Relaxed structures from a DFT study of an O vacancy near the interface of amorphous Al2O3 on amorphous InGaZn4O7

They can include metastable forms and reference structures, such as a clean host or a free molecule. Learned potentials proposed many of the starting structures, and made any amorphous part.

A periodic cell (Al104Ga22In22O309Zn88, charge +2), relaxed in HSE06:
545
Lattice="11 11 0 -11 11 0 0 0 25.5228" pbc="T T T"
O 2.184 11.289 -0.001
Al -7.37 12.339 0.003
Al 3.615 12.329 0.032
Zn 3.57 15.372 0.037
Zn 3.629 4.33 0.091
Zn 0.548 12.316 0.125
Zn 0.551 1.328 0.167
Zn 2.367 6.824 0.177
O -2.413 7.781 0.173
O 5.516 14.854 0.157
O -5.356 14.976 0.167
Al -0.318 4.598 0.318
Zn -5.901 8.649 0.334
Zn 5.083 8.584 0.341
Al -0.285 15.559 0.27
Zn 2.296 17.948 0.31
O -2.446 18.646 0.326
Zn -0.445 7.91 0.441
Zn -0.407 18.912 0.444
O 6.999 9.722 0.518
O -3.961 9.766 0.546
Ga -4.323 11.529 0.464
Ga 6.631 11.506 0.467
In -3.593 16.696 0.467
In -3.426 5.854 0.649
O 3.217 8.766 0.733
O -7.783 8.852 0.74
Zn -2.343 13.391 1.339
O 3.047 5.597 1.44
O -5.004 7.252 1.404
Zn 8.63 13.231 1.437
O 3.031 16.626 1.413
O 6.086 7.133 1.504
O -7.011 12.936 1.632
O 3.982 12.84 1.686
O -0.551 1.48 1.835
O -0.576 12.547 1.778
In 7.716 8.554 2.045
O -3.145 15.229 2.021
O 0.009 15.386 2.004
O -3.211 3.911 2.055
O -0.167 4.508 2.105
O 0.822 7.607 2.126
In -3.255 8.484 2.09
O 6.87 12.297 2.105
O -4.085 12.438 2.051
O 0.913 18.637 2.104
In 5.742 14.18 2.246
In -5.193 14.22 2.323
Zn -6.523 6.535 2.38
Zn 1.346 5.732 2.523
Zn 4.482 6.454 2.467
O -2.494 6.557 2.537
Zn 2.359 8.851 2.538
Zn 1.353 16.688 2.538
Zn -8.56 8.93 2.567
Zn -0.301 10.893 2.736
Zn -0.148 21.844 2.832
O -1.461 9.334 2.939
O -1.435 20.26 2.89
O 1.693 10.653 3.009
Ga 3.07 11.944 3.029
Zn 0.24 2.822 3.115
O -9.132 10.737 3.074
Ga -7.918 12.167 3.064
Zn 0.351 13.785 3.108
O 4.909 15.876 3.291
O -6.171 15.745 3.427
In -2.12 4.823 3.622
Zn -0.487 7.719 3.597
O 3.772 7.888 3.612
O -7.143 7.979 3.632
O 6.958 9.504 3.647
O -4.035 9.696 3.6
Zn -0.371 18.691 3.639
O 2.072 2.584 3.725
O 2.197 13.42 3.795
O 4.406 10.998 3.854
Zn 6.299 11.658 3.882
Zn -4.419 11.844 3.94
In -2.343 15.367 3.999
O -6.399 12.173 4.101
O -4.038 13.946 4.28
O 5.569 13.537 4.352
O 2.044 16.488 4.406
O -0.97 16.994 4.426
O 1.867 5.544 4.457
Zn -5.532 8.813 4.472
Zn 5.222 8.957 4.467
Ga 8.65 9.96 4.545
Ga -2.307 10.001 4.596
In 3.459 14.856 4.602
O -0.854 3.381 4.695
O -0.701 11.138 4.736
In 3.203 3.935 4.771
Zn -5.232 5.695 4.84
O 10.271 11.077 4.759
O -0.749 14.201 4.766
O 0.896 8.41 4.934
O -1.091 6.307 4.979
Zn 1.072 10.36 5.046
Zn -5.297 16.644 4.968
O 0.899 19.323 5.003
Zn 2.574 7.371 5.101
Zn 2.645 18.342 5.077
O -3.423 5.001 5.317
O 7.691 11.354 5.346
Zn -10.05 10.264 5.39
O -3.23 11.375 5.465
O -2.026 19.422 5.525
O -4.643 7.353 5.572
O 6.12 7.398 5.604
In 0.401 15.847 5.598
O -3.406 16.256 5.589
In 0.285 4.854 5.739
Zn 4.219 11.478 5.744
O -2.077 8.612 5.771
Zn -6.748 11.464 5.823
Ga -2.864 6.844 5.918
Zn 9.403 12.539 5.904
Zn -1.523 12.53 5.969
O -5.879 9.767 6.105
O -6.351 15.433 6.121
O 4.639 15.627 6.079
Ga -3.139 18.039 6.11
O 5.072 9.784 6.213
O -8.595 11.213 6.242
O 2.365 11.194 6.207
In 6.429 14.222 6.2
In -4.46 14.205 6.319
O 1.786 3.614 6.624
O 1.78 14.602 6.641
In -0.282 7.984 6.661
In -0.359 18.95 6.748
O 3.209 7.747 6.878
O -7.754 7.775 6.865
Zn -4.34 10.785 6.946
Zn 6.612 10.835 6.931
O 5.345 12.469 7.024
Zn 1.505 12.679 6.991
Zn 1.531 1.672 7.055
O -5.543 12.461 7.06
O 8.15 13.403 7.146
Zn -5.682 8.195 7.281
Zn 5.212 8.221 7.341
O -2.737 13.452 7.254
O 0.48 17.131 7.342
O 0.522 6.159 7.412
Zn -8.286 9.583 7.526
Zn 2.684 9.607 7.494
O 0.661 20.556 7.452
O -0.307 1.506 7.553
O -0.274 12.445 7.622
O -2.264 6.923 7.738
O 0.731 9.374 7.702
O -2.234 18.152 7.773
Zn 4.683 5.093 8.005
Zn 4.671 16.116 7.969
O 6.238 15.038 8.205
Zn 2.308 17.764 8.196
Zn 2.271 6.817 8.265
O -4.757 15.03 8.291
O -4.296 9.575 8.444
O 6.723 9.634 8.445
Zn -1.33 2.867 8.532
Ga 1.952 3.855 8.51
O -5.416 6.753 8.533
O 5.592 6.753 8.547
Ga 1.949 14.833 8.497
Zn -6.729 12.223 8.605
Zn 4.217 12.184 8.591
Zn -1.247 13.865 8.596
Zn 0.029 10.847 8.7
Zn 0.021 21.91 8.674
Zn -3.711 5.63 8.848
Zn 6.974 13.366 8.822
O -7.16 10.334 8.92
O 3.812 10.297 8.934
O -8.434 13.143 8.855
O 2.544 13.127 8.886
Zn -3.951 13.361 8.885
Zn -0.772 5.728 8.973
Zn -3.75 16.611 9.009
Zn -0.76 16.721 8.977
O 3.092 5.138 9.09
O 3.079 16.138 9.086
In -2.679 8.52 9.174
O -2.226 4.468 9.336
In 8.262 8.604 9.345
O 0.381 4.004 9.404
O 0.385 15.018 9.417
O -2.219 15.502 9.374
O -1.529 10.146 9.723
O 9.531 10.182 9.715
O 2.262 18.819 9.758
O 2.403 7.704 9.917
O -5.294 12.401 9.965
O 5.678 12.387 9.952
Zn -5.308 10.239 10.119
Zn 5.664 10.265 10.111
O -2.392 13.061 10.14
O 8.548 13.05 10.083
O -0.545 7.126 10.282
O -9.821 11.005 10.255
O 1.158 10.977 10.306
O -0.572 18.14 10.267
O -3.467 7.082 10.422
Zn -5.475 7.264 10.4
Zn 5.463 7.284 10.414
O -3.505 18.071 10.483
In -8.156 9.628 10.696
In 2.825 9.615 10.719
Ga -2.44 11.383 10.872
Ga 8.575 11.399 10.853
In -8.839 12.715 10.979
In 2.142 12.701 10.985
Ga 1.079 18.289 11.036
Ga -2.587 3.684 11.116
Ga 1.088 7.262 11.091
O -6.262 8.828 11.228
Ga -2.557 14.69 11.159
Zn 3.465 16.104 11.245
Zn 3.448 5.114 11.254
O 4.753 8.865 11.261
O 7.255 10.251 11.278
Zn 0.397 4.395 11.381
Zn -0.232 9.974 11.441
O -3.829 10.373 11.379
Ga -5.588 13.491 11.41
Ga 5.393 13.476 11.402
O -4.383 14.912 11.366
O 6.593 14.896 11.351
Zn 0.423 15.41 11.398
Zn -0.196 21.017 11.432
O -7.294 14.191 11.452
O 3.695 14.187 11.475
Zn -2.02 6.953 11.745
O -1.406 4.931 11.843
O -7.503 11.327 11.81
O 3.49 11.326 11.817
Zn -2.007 17.937 11.77
O -6.059 6.142 11.947
O -1.378 15.947 11.87
O 4.928 6.143 11.96
O 1.714 16.8 12.02
O 1.212 19.829 12.03
O 1.694 5.758 12.062
O 1.191 8.813 12.062
O 0.731 2.66 12.155
O -1.23 11.419 12.231
O 9.778 11.441 12.213
O 0.724 13.665 12.157
O -1.572 19.653 12.644
O -1.59 8.65 12.656
Zn -4.536 5.297 12.784
Zn -4.537 16.315 12.796
O -2.552 2.636 12.881
O -2.531 13.655 12.914
Zn -6.264 7.853 12.985
Zn 4.727 7.855 12.998
Zn -3.245 9.582 13.045
Zn 7.76 9.569 13.032
O -5.362 12.644 13.135
O 5.64 12.617 13.121
Ga -0.803 12.984 13.149
Ga -0.812 2.006 13.153
Al -6.87 11.537 13.414
Al 4.118 11.536 13.42
O -3.005 6.236 13.611
O -2.995 17.239 13.628
Zn 0.017 8.577 13.72
Zn 0.039 19.578 13.693
Zn -1.336 5.286 13.802
Zn -1.329 16.285 13.83
O 3 7.533 13.885
O 3.012 18.546 13.882
Al 2.006 6.067 14.042
Al 2.017 17.086 14.044
Zn 1.579 2.685 14.15
O -4.658 8.326 14.107
O 6.348 8.329 14.099
Ga -3.881 13.429 14.131
Ga 7.112 13.417 14.116
Zn -6.68 14.253 14.114
Zn 4.314 14.264 14.102
O 2.729 4.424 14.23
O 0.219 6.661 14.234
Zn 1.575 13.7 14.158
O 2.731 15.444 14.226
O 0.235 17.673 14.238
O -6.764 9.99 14.332
O 4.225 9.986 14.338
O -7.802 12.662 14.279
O 3.2 12.675 14.284
O -4.814 15.072 14.347
O 6.181 15.062 14.34
O 0.209 1.25 14.425
O -0.486 3.719 14.391
O 0.22 12.251 14.429
O -0.451 14.732 14.403
O -3.787 10.641 14.616
O 7.217 10.641 14.596
O 1.246 20.633 14.836
Al -8.136 8.932 14.947
O 1.241 9.63 14.858
Al -3.434 7.312 14.976
Al 2.855 8.918 14.952
Al -3.434 18.32 14.985
Al 5.794 9.766 15.246
Al -5.207 9.762 15.258
Al -10.629 11 15.56
Al 0.373 11.009 15.574
O -1.957 7.826 15.834
O -3.197 12.888 15.775
O 7.798 12.883 15.762
O -1.963 18.827 15.855
O 4.34 5.683 16.004
O 1.817 5.999 15.986
O -1.282 10.424 15.96
O 9.716 10.42 15.955
Al -2.871 11.18 15.986
Al 8.13 11.177 15.975
O 4.352 16.696 16.013
O 1.833 17.018 15.994
Al -0.248 3.762 16.109
Al 2.955 4.435 16.147
Al 0.182 6.698 16.058
Al -0.227 14.781 16.119
Al -5.107 15.776 16.065
Al 5.896 15.772 16.064
Al 0.199 17.716 16.064
O -4.174 6.365 16.237
O -6.406 14.239 16.17
O 4.593 14.25 16.17
Al 2.966 15.449 16.153
O -4.2 17.376 16.23
O 1.488 3.253 16.257
O 1.505 14.268 16.267
O 5.336 11.164 16.547
O -0.906 5.407 16.578
O -7.811 8.425 16.591
O 3.182 8.398 16.591
O -5.669 11.158 16.556
O -0.89 16.425 16.585
O -4.636 8.892 16.699
O 6.37 8.9 16.687
O -3.609 4.144 16.981
Al -1.269 8.961 16.961
O -3.602 15.159 16.977
Al -1.267 19.968 16.972
O 0.325 8.177 17.065
O -10.089 11.528 17.064
O 0.898 11.556 17.076
Al -6.158 12.774 17.118
Al 4.844 12.781 17.11
O 0.335 19.197 17.069
O -1.153 2.859 17.246
O -1.147 13.886 17.248
Al 3.506 6.492 17.394
Al 3.515 17.498 17.41
Al 1.614 1.992 17.527
Al -2.461 5.36 17.534
Al 1.623 13.01 17.538
Al -3.036 13.54 17.527
Al 7.963 13.525 17.524
Al -2.445 16.364 17.538
O -3.264 11.006 17.726
O 7.742 11.011 17.723
Al -4.575 7.455 17.797
Al 6.42 7.455 17.784
Al 1.914 8.633 17.825
Al 1.927 19.659 17.825
O 3.066 4.724 17.925
O -7.718 12.53 17.939
O 3.289 12.53 17.937
O 3.075 15.737 17.934
Al -4.917 10.237 17.971
Al 6.088 10.241 17.96
O -4.831 13.337 18.209
O 6.17 13.324 18.208
O -5.975 6.564 18.441
O 5.015 6.567 18.427
O -3.218 6.592 18.567
O 2.409 7.177 18.614
O -3.222 17.593 18.558
O 2.422 18.206 18.624
O -1.518 9.426 18.659
O -1.512 20.436 18.672
O -8.79 10.034 18.847
O 2.214 10.022 18.819
O 1.088 2.932 18.922
O 1.1 13.949 18.932
Al -0.807 3.067 19.101
O -1.83 4.569 19.089
O -5.003 8.819 19.079
O 5.995 8.82 19.063
O -2.203 12.895 19.083
O 8.786 12.895 19.095
Al -0.801 14.075 19.096
O -1.829 15.577 19.093
Al -2.057 11.134 19.224
Al 8.942 11.137 19.24
Al -7.676 11.337 19.247
Al 3.326 11.323 19.227
O -5.917 11.125 19.31
O 5.084 11.112 19.312
Al 2.494 4.172 19.464
Al 2.524 15.19 19.486
Al -5.272 14.102 19.714
Al 5.749 14.095 19.716
Al -0.996 8.495 20.048
O -4.544 4.688 20.053
O 1.134 5.274 20.067
Al -2.814 5.618 20.142
Al -5.801 5.93 20.079
Al 5.182 5.935 20.063
O 0.729 8.396 20.128
O -7.075 14.105 20.095
O 3.956 14.107 20.102
O -4.561 15.694 20.05
O 1.151 16.3 20.063
Al -2.821 16.629 20.134
Al -0.995 19.514 20.069
O 0.73 19.412 20.169
Al 2.02 6.94 20.316
O -0.314 11.24 20.252
O 10.672 11.244 20.273
Al 2.034 17.963 20.33
Al -9.819 10.145 20.423
Al 1.187 10.127 20.402
O -1.661 6.987 20.458
Al 5.037 8.651 20.539
O -3.24 10.81 20.544
O -1.674 18.007 20.456
O 3.567 5.583 20.633
Al -5.946 8.64 20.564
O 7.764 10.805 20.566
O 3.582 16.574 20.64
Al -4.894 11.342 20.83
Al 6.106 11.334 20.829
O -8.553 11.423 20.792
O 2.459 11.399 20.769
O -0.47 3.016 20.948
O 3.31 8.339 20.949
O -0.468 14.03 20.94
O -7.674 8.33 20.973
O -5.115 13.059 21.134
O 5.913 13.053 21.138
O -5.138 7.155 21.193
O 5.854 7.169 21.168
Al 0.567 4.349 21.423
Al 0.584 15.358 21.401
O -1.48 9.178 21.629
O -5.693 9.991 21.646
Al -0.24 12.421 21.641
Al -0.249 1.417 21.676
O 5.319 9.975 21.653
O -1.487 20.18 21.661
Al -6.766 13.614 21.823
Al 4.272 13.623 21.835
O -2.63 5.546 22.016
O 2.194 14.754 22.03
O -2.618 16.535 21.997
O 2.181 3.772 22.063
O 1.823 6.631 22.121
O 1.849 17.637 22.134
Al -1.976 7.296 22.174
Al -2.582 10.486 22.204
Al 8.407 10.483 22.239
Al -1.959 18.277 22.181
O 0.973 10.035 22.342
O -10.055 10.083 22.37
Al 3.275 5.34 22.493
O -1.748 12.125 22.498
Al 3.292 16.328 22.502
Al -8.65 11.318 22.581
Al 2.363 11.298 22.552
O 9.251 12.105 22.551
Al -8.007 8.061 22.736
Al 2.957 8.08 22.706
O -7.043 12.146 22.776
O 3.968 12.139 22.759
O -6.306 15.063 22.788
O 4.717 15.066 22.821
O 1.073 1.623 22.945
O 1.088 12.587 22.899
O -0.2 15.833 22.927
O -0.212 4.812 22.965
Al 5.954 7.23 23.026
O -3.357 7.923 23.016
O 7.654 7.868 23.047
O -4.147 11.321 22.986
O 6.849 11.309 23.018
O 4.193 6.844 23.137
Al -5.016 7.214 23.081
O -6.779 6.819 23.168
Al -2.051 4.592 23.335
O -0.575 7.49 23.262
O -3.438 14.373 23.34
Al -2.006 15.552 23.279
O -0.562 18.487 23.277
Al -0.375 9.301 23.354
Al -5.916 10.565 23.365
Al 5.071 10.569 23.365
O 7.563 14.375 23.401
Al -0.381 20.298 23.363
O -7.733 9.841 23.47
O 3.272 9.839 23.473
Al -3.083 12.657 23.508
Al 7.906 12.658 23.547
Al 0.794 6.36 23.624
Al 0.826 17.352 23.635
Al 1.656 14.239 23.736
Al 1.659 3.276 23.778
O 8.962 9.9 23.917
O -2.018 9.955 23.871
Al -4.959 15.184 23.908
Al 6.045 15.208 24.002
O 2.309 5.117 24.108
O 5.768 8.833 24.081
O -5.23 8.877 24.069
O 2.281 16.078 24.081
O -4.527 16.861 24.109
O -4.465 5.871 24.221
O 1.921 7.877 24.178
O 1.94 18.872 24.203
Al 7.703 8.84 24.547
Al -3.274 8.899 24.54
O -7.944 13.75 24.738
O 2.993 13.716 24.771
Al -8.872 9.573 24.975
Al 2.124 9.55 24.985
O 0.345 14.123 24.988
O 0.418 3.172 25.115
O -1.923 4.764 25.111
O 0.305 9.542 25.069
O -5.932 11.418 25.068
O 5.039 11.388 25.071
O -1.92 15.732 25.061
O 0.303 20.538 25.082
O -2.967 12.524 25.235
O 8.023 12.462 25.271
O 0.374 6.155 25.415
O 0.352 17.154 25.409
O -8.819 11.326 25.47
